Relaxed crystal structures

Nb2WO3 (P4/mmm), relaxed in r2SCAN:
{"group": "P4/mmm", "cell": {"a": 4.172, "c": 4.203}, "sites": [["W", "1c", 0.5, 0.5, 0], ["Nb", "2e", 0, 0.5, 0.5], ["O", "2f", 0, 0.5, 0], ["O", "1b", 0, 0, 0.5]]}

TaNb2HO3 (P4/mmm), relaxed in r2SCAN:
{"group": "P4/mmm", "cell": {"a": 4.212, "c": 4.274}, "sites": [["Ta", "1c", 0.5, 0.5, 0], ["Nb", "2e", 0, 0.5, 0.5], ["O", "2f", 0, 0.5, 0], ["O", "1b", 0, 0, 0.5], ["H", "1d", 0.5, 0.5, 0.5]]}

LiTaNb2HO3 (P4/mmm), relaxed in r2SCAN:
{"group": "P4/mmm", "cell": {"a": 4.284, "c": 4.347}, "sites": [["Li", "1a", 0, 0, 0], ["Ta", "1c", 0.5, 0.5, 0], ["Nb", "2e", 0, 0.5, 0.5], ["O", "2f", 0, 0.5, 0], ["O", "1b", 0, 0, 0.5], ["H", "1d", 0.5, 0.5, 0.5]]}

Ta3Nb6H5O7 (P4/mmm), relaxed in r2SCAN:
{"group": "P4/mmm", "cell": {"a": 4.192, "c": 12.855}, "sites": [["Ta", "1c", 0.5, 0.5, 0], ["Ta", "2h", 0.5, 0.5, 0.3323], ["Nb", "2e", 0, 0.5, 0.5], ["Nb", "4i", 0, 0.5, 0.166], ["O", "2f", 0, 0.5, 0], ["O", "4i", 0, 0.5, 0.3359], ["O", "1b", 0, 0, 0.5], ["H", "1d", 0.5, 0.5, 0.5], ["H", "2h", 0.5, 0.5, 0.1654], ["H", "2g", 0, 0, 0.1709]]}

Nb2ReO3 (P4/mmm), relaxed in r2SCAN:
{"group": "P4/mmm", "cell": {"a": 4.174, "c": 4.163}, "sites": [["Re", "1c", 0.5, 0.5, 0], ["Nb", "2e", 0, 0.5, 0.5], ["O", "2f", 0, 0.5, 0], ["O", "1b", 0, 0, 0.5]]}

MgTaNb2O3 (P4/mmm), relaxed in r2SCAN:
{"group": "P4/mmm", "cell": {"a": 4.347, "c": 4.389}, "sites": [["Mg", "1a", 0, 0, 0], ["Ta", "1c", 0.5, 0.5, 0], ["Nb", "2e", 0, 0.5, 0.5], ["O", "2f", 0, 0.5, 0], ["O", "1b", 0, 0, 0.5]]}
